Relaxed point defects in PdSnS (P213)

Each is one defect in a periodic cell, named by the atoms that it adds and removes. Nearby atoms may have rearranged, and its site needn't be the most stable one. Unless it was free, the lattice is the bulk crystal's, which may come from another functional.

Sn in place of one S atom (Pd16S15Sn17, charge +4), loosely relaxed in r2SCAN:
48
Lattice="6.1723 -6.1723 -6.1723 6.1723 6.1723 -6.1723 6.1723 -6.1723 6.1723" pbc="T T T"
S 13.083 -0.77 -10.055
Pd 12.208 -2.991 -9.327
Pd 9.183 -0.084 -9.131
S 10.017 -2.32 -8.47
Sn 11.65 0.689 -8.521
S 14.645 -5.401 -6.936
Sn 13.039 -2.365 -6.89
S 8.489 0.742 -6.915
Sn 6.955 3.684 -6.907
Pd 9.313 -3.169 -6.263
Pd 12.419 -6.1 -6.121
Pd 6.232 0.073 -6.089
S 11.62 -3.88 -5.451
Sn 9.96 -0.715 -5.464
Sn 16.03 -6.905 -5.386
Sn 8.424 -3.931 -3.905
Sn 14.948 -3.833 -3.88
S 6.943 -0.722 -3.856
S 13.097 -6.943 -3.828
Sn 8.485 2.576 -3.849
Pd 12.404 -3.082 -3.27
Pd 12.271 -9.13 -3.191
Pd 6.099 -3.019 -3.186
Pd 9.091 0.043 -3.064
Pd 9.196 -6.264 -3.015
Pd 3.019 -0.113 -3
S 10.054 -8.454 -2.36
Sn 11.63 -5.476 -2.368
S 3.891 -2.328 -2.35
Sn 5.454 0.698 -2.381
Sn 10.405 -1.954 -1.98
Sn 13.03 -8.536 -0.708
S 8.472 -5.42 -0.738
Sn 6.877 -2.38 -0.725
S 2.252 0.7 -0.729
Pd 9.336 -9.303 -0.155
Pd 3.212 -3.17 -0.096
Pd 9.274 -3.252 0.01
Pd 12.322 -0.028 -0.014
Pd 6.236 -6.112 0.088
S 11.549 -10.094 0.661
Sn 9.961 -6.868 0.698
S 5.412 -3.854 0.716
Sn 3.817 -0.713 0.691
S 11.585 -3.888 0.754
S 6.967 -6.946 2.311
Sn 8.515 -3.827 2.537
Sn 5.449 -5.386 3.689

Sn in place of one S atom (Pd16S15Sn17, charge +6), relaxed in r2SCAN:
48
Lattice="6.1723 -6.1723 -6.1723 6.1723 6.1723 -6.1723 6.1723 -6.1723 6.1723" pbc="T T T"
Pd 12.201 -2.973 -9.333
Pd 9.174 -0.106 -9.146
S 10.028 -2.31 -8.487
Sn 11.633 0.696 -8.526
S 8.446 -5.453 -6.877
S 14.638 -5.381 -6.918
Sn 6.894 -2.394 -6.889
Sn 13.074 -2.396 -6.886
S 8.469 0.75 -6.914
Sn 6.917 3.729 -6.915
Pd 9.34 -3.194 -6.281
Pd 6.216 -6.129 -6.128
Pd 12.445 -6.08 -6.098
Pd 6.267 0.102 -6.09
Sn 10.019 -6.877 -5.464
Sn 9.98 -0.692 -5.469
Sn 16.108 -6.863 -5.428
S 11.61 -3.858 -5.439
S 6.936 -6.919 -3.859
Sn 8.364 -3.966 -3.935
Sn 14.961 -3.83 -3.861
S 6.945 -0.725 -3.852
S 13.114 -6.95 -3.824
Sn 8.482 2.575 -3.847
Pd 12.411 -3.055 -3.267
Pd 12.252 -9.141 -3.181
Pd 6.061 -3.004 -3.193
Pd 9.189 -6.287 -2.997
Pd 3.017 -0.125 -3.003
Pd 9.102 0.035 -3.048
S 10.056 -8.466 -2.354
Sn 11.641 -5.481 -2.385
Sn 5.452 0.687 -2.378
S 3.88 -2.309 -2.331
Sn 10.188 -2.193 -2.225
S 8.458 -5.404 -0.743
Sn 6.887 -2.396 -0.718
Pd 9.361 -9.318 -0.154
Pd 3.196 -3.177 -0.103
Pd 9.307 -3.247 0.027
Pd 6.263 -6.076 0.091
S 11.538 -10.061 0.681
Sn 9.991 -6.826 0.697
S 5.376 -3.851 0.723
S 11.557 -3.883 0.758
S 6.969 -6.938 2.318
Sn 8.498 -3.838 2.576
Sn 5.438 -5.436 3.738

S in place of one Pd atom (Pd15S17Sn16, charge +2), loosely relaxed in r2SCAN:
48
Lattice="6.1723 -6.1723 -6.1723 6.1723 6.1723 -6.1723 6.1723 -6.1723 6.1723" pbc="T T T"
S 13.148 -0.886 -9.856
Pd 12.277 -3.04 -9.246
Pd 9.209 -0.032 -9.112
S 10.044 -2.294 -8.48
S 14.617 -5.375 -6.931
Sn 6.97 -2.332 -6.928
S 8.541 0.779 -6.896
Sn 7.047 3.256 -6.938
Sn 13.029 -2.327 -6.837
Pd 9.355 -3.167 -6.236
Pd 12.407 -6.104 -6.072
Pd 6.229 0.071 -6.084
Sn 15.865 -6.882 -5.386
Sn 9.941 -6.832 -5.449
S 11.611 -3.858 -5.377
Sn 9.986 -0.743 -5.421
S 5.375 2.331 -5.373
S 13.122 -6.895 -3.804
Sn 8.549 -3.825 -3.798
Sn 14.747 -3.767 -3.809
S 6.938 -0.791 -3.833
S 13.087 -0.754 -3.728
Sn 8.551 2.406 -3.739
Pd 12.332 -9.115 -3.177
Pd 6.096 -3.069 -3.178
Pd 12.274 -3.046 -3.15
Pd 9.175 -6.261 -2.982
Pd 3.077 -0.069 -2.998
Pd 9.164 -0.067 -3.008
Sn 11.587 -5.493 -2.367
S 10.059 -8.47 -2.323
Sn 5.529 -5.517 -2.34
S 3.879 -2.32 -2.328
S 10.006 -2.324 -2.336
Sn 5.487 0.689 -2.346
S 2.472 0.776 -0.827
S 8.489 -5.363 -0.705
Sn 6.859 -2.353 -0.741
Pd 9.302 -9.3 -0.099
Pd 9.302 -3.133 -0.081
S 11.909 -11.901 -0.012
Pd 3.279 -3.153 0.006
Pd 6.24 -6.08 0.144
S 11.486 -9.984 0.67
Sn 9.944 -6.85 0.73
S 5.468 -3.824 0.77
Sn 8.6 -3.806 2.396
Sn 5.383 -5.334 3.576

S in place of one Pd atom (Pd15S17Sn16, charge +4), loosely relaxed in r2SCAN:
48
Lattice="6.1723 -6.1723 -6.1723 6.1723 6.1723 -6.1723 6.1723 -6.1723 6.1723" pbc="T T T"
S 13.162 -0.911 -9.782
Pd 12.261 -3.058 -9.277
Pd 9.212 -0.017 -9.109
S 10.07 -2.297 -8.484
S 14.621 -5.383 -6.935
Sn 6.979 -2.327 -6.925
S 8.54 0.789 -6.898
Sn 7.035 3.257 -6.934
Sn 12.998 -2.324 -6.834
Pd 15.469 -3.156 -6.295
Pd 9.367 -3.158 -6.234
Pd 12.416 -6.101 -6.054
Pd 6.241 0.077 -6.085
Sn 15.88 -6.887 -5.382
Sn 9.94 -6.838 -5.45
S 11.604 -3.862 -5.371
Sn 9.992 -0.72 -5.42
S 5.38 2.31 -5.362
S 13.141 -6.88 -3.814
Sn 8.542 -3.806 -3.806
Sn 14.719 -3.741 -3.818
S 6.935 -0.785 -3.82
Sn 8.55 2.382 -3.762
Pd 12.316 -9.1 -3.171
Pd 6.1 -3.048 -3.18
Pd 12.252 -3.026 -3.146
Pd 9.156 -6.268 -2.966
Pd 3.022 -0.097 -3.022
Pd 9.155 -0.087 -2.998
Sn 11.585 -5.488 -2.371
S 3.897 -2.31 -2.354
S 10.042 -8.493 -2.333
Sn 5.53 -5.494 -2.325
S 10.008 -2.327 -2.337
Sn 5.454 0.636 -2.309
S 2.51 0.806 -0.857
S 8.504 -5.372 -0.703
Sn 6.875 -2.359 -0.726
Pd 9.322 -3.145 -0.069
S 11.94 -11.893 -0.008
Pd 3.276 -3.148 -0.008
Pd 6.254 -6.068 0.152
S 11.49 -9.984 0.666
Sn 9.971 -6.876 0.683
S 5.455 -3.825 0.766
S 6.933 -6.923 2.431
Sn 8.571 -3.772 2.415
Sn 5.375 -5.332 3.578

S in place of one Sn atom (Pd16S17Sn15, charge +2), loosely relaxed in r2SCAN:
48
Lattice="6.1723 -6.1723 -6.1723 6.1723 6.1723 -6.1723 6.1723 -6.1723 6.1723" pbc="T T T"
Pd 12.247 -2.991 -9.308
Sn 11.626 0.657 -8.575
S 9.947 -2.316 -8.384
S 8.477 -5.407 -6.902
S 14.665 -5.41 -6.924
Sn 13.067 -2.372 -6.866
S 8.485 0.759 -6.918
Pd 9.327 2.998 -6.264
Pd 6.216 -6.134 -6.119
Pd 12.399 -6.088 -6.085
Pd 9.282 -3.126 -6.148
Pd 6.244 0.054 -6.085
Sn 10.002 -0.652 -5.466
S 11.609 -3.851 -5.428
S 6.933 -6.929 -3.858
S 13.124 -6.948 -3.843
Sn 14.756 -3.786 -3.818
S 8.608 -3.736 -3.751
S 13.111 -0.784 -3.827
S 6.939 -0.736 -3.832
Sn 8.525 2.411 -3.8
Pd 6.249 -3.068 -3.152
Pd 12.266 -3.037 -3.19
Pd 9.21 -6.131 -3.065
Pd 15.344 -6.256 -3.012
Pd 3.052 -0.084 -2.998
Pd 9.176 -0.085 -3.033
S 9.849 -2.488 -2.521
S 10.017 -8.348 -2.446
Sn 11.693 -5.471 -2.352
S 4.022 -2.41 -2.361
Sn 5.477 0.723 -2.377
Sn 11.625 0.706 -2.388
Sn 12.993 -8.569 -0.738
S 8.495 -5.404 -0.732
Sn 13.042 -2.397 -0.733
Sn 6.881 -2.345 -0.657
Pd 9.343 -9.309 -0.1
Pd 9.304 -3.179 -0.099
Pd 6.26 -6.087 0.058
Sn 3.768 -0.722 0.648
S 11.611 -10.054 0.73
Sn 9.968 -6.872 0.719
S 5.408 -3.862 0.725
S 11.568 -3.866 0.74
Sn 9.951 -0.73 0.693
Sn 8.557 -3.818 2.39
Pd 6.101 -3.013 2.98
